Relaxed structures: Fm-3m Pt(111) on R-3 ZnPdF6(01-12)

4 cells of Pt(111) on 1 of ZnPdF6(01-12), with [1-21] along [2-1-10]; the film is strained by +0.9% and −3.9% in the plane and +2.1% along its normal. The learned potential PET-MAD placed the film on the substrate, for up to three pairs of terminations. DFT then relaxed up to 6 Å on each side of the interface, with the rest of the substrate held and the rest of the film rigid, and the same atoms of each slab alone.

The slab of R-3 ZnPdF6(01-12) alone (36 F, 6 Pd and 6 Zn atoms), relaxed in r2SCAN+rVV10:
48
Lattice="4.8644 0 0 0 5.3466 0 0 0 34.56" pbc="T T F"
F 0.698 2.516 6.501
F 3.981 0.674 7.644
F 3.308 3.334 7.656
Pd 4.851 2.309 8.204
Zn 2.501 4.956 8.397
F 1.531 1.282 8.73
F 0.833 3.961 8.741
F 4.111 2.07 10.017
F 3.252 4.756 10.189
F 0.893 0.148 11.303
F 1.63 2.868 11.33
Zn 4.852 1.846 11.867
Pd 2.436 4.516 11.911
F 3.228 0.827 12.46
F 3.995 3.555 12.475
F 1.665 4.279 13.648
F 0.767 1.618 13.74
F 3.301 2.342 14.913
F 4.069 5.07 14.929
Pd 0 1.382 15.487
Zn 2.432 4.055 15.487
F 0.796 3.04 16.044
F 1.563 0.421 16.06
F 4.097 1.145 17.233
F 3.2 3.83 17.325
F 1.636 1.936 18.514
F 0.869 4.555 18.498
Zn 0 0.921 19.071
Pd 2.432 3.594 19.071
F 3.995 2.634 19.645
F 3.228 5.253 19.629
F 1.665 3.358 20.818
F 0.767 0.697 20.91
F 3.301 1.421 22.083
F 4.069 4.149 22.099
Pd 4.857 0.459 22.642
Zn 2.443 3.13 22.694
F 0.797 2.105 23.217
F 1.536 4.835 23.244
F 4.041 0.225 24.361
F 3.178 2.916 24.536
F 1.603 1.022 25.817
F 0.898 3.694 25.83
Zn 4.797 0.023 26.15
Pd 2.448 2.673 26.346
F 3.995 1.654 26.883
F 3.314 4.308 26.905
F 1.743 2.46 28.054

The strained slab of Fm-3m Pt(111) alone (24 Pt atoms), relaxed in r2SCAN+rVV10:
24
Lattice="4.8644 0 0 0 5.3466 0 0 0 25.6" pbc="T T F"
Pt 1.689 0.279 6.989
Pt 4.121 1.616 6.989
Pt 1.688 2.953 6.989
Pt 4.121 4.289 6.989
Pt 3.741 0.281 9.345
Pt 1.309 1.618 9.345
Pt 3.741 2.954 9.345
Pt 1.309 4.291 9.345
Pt 1.123 0.281 11.681
Pt 3.555 1.618 11.681
Pt 1.123 2.955 11.681
Pt 3.555 4.291 11.681
Pt 3.197 0.282 14.022
Pt 0.765 1.618 14.022
Pt 3.197 2.955 14.022
Pt 0.765 4.292 14.022
Pt 4.819 0.279 16.32
Pt 2.387 1.616 16.32
Pt 4.819 2.953 16.32
Pt 2.387 4.289 16.32
Pt 1.583 0.281 18.66
Pt 4.016 1.617 18.66
Pt 1.583 2.954 18.66
Pt 4.016 4.291 18.66
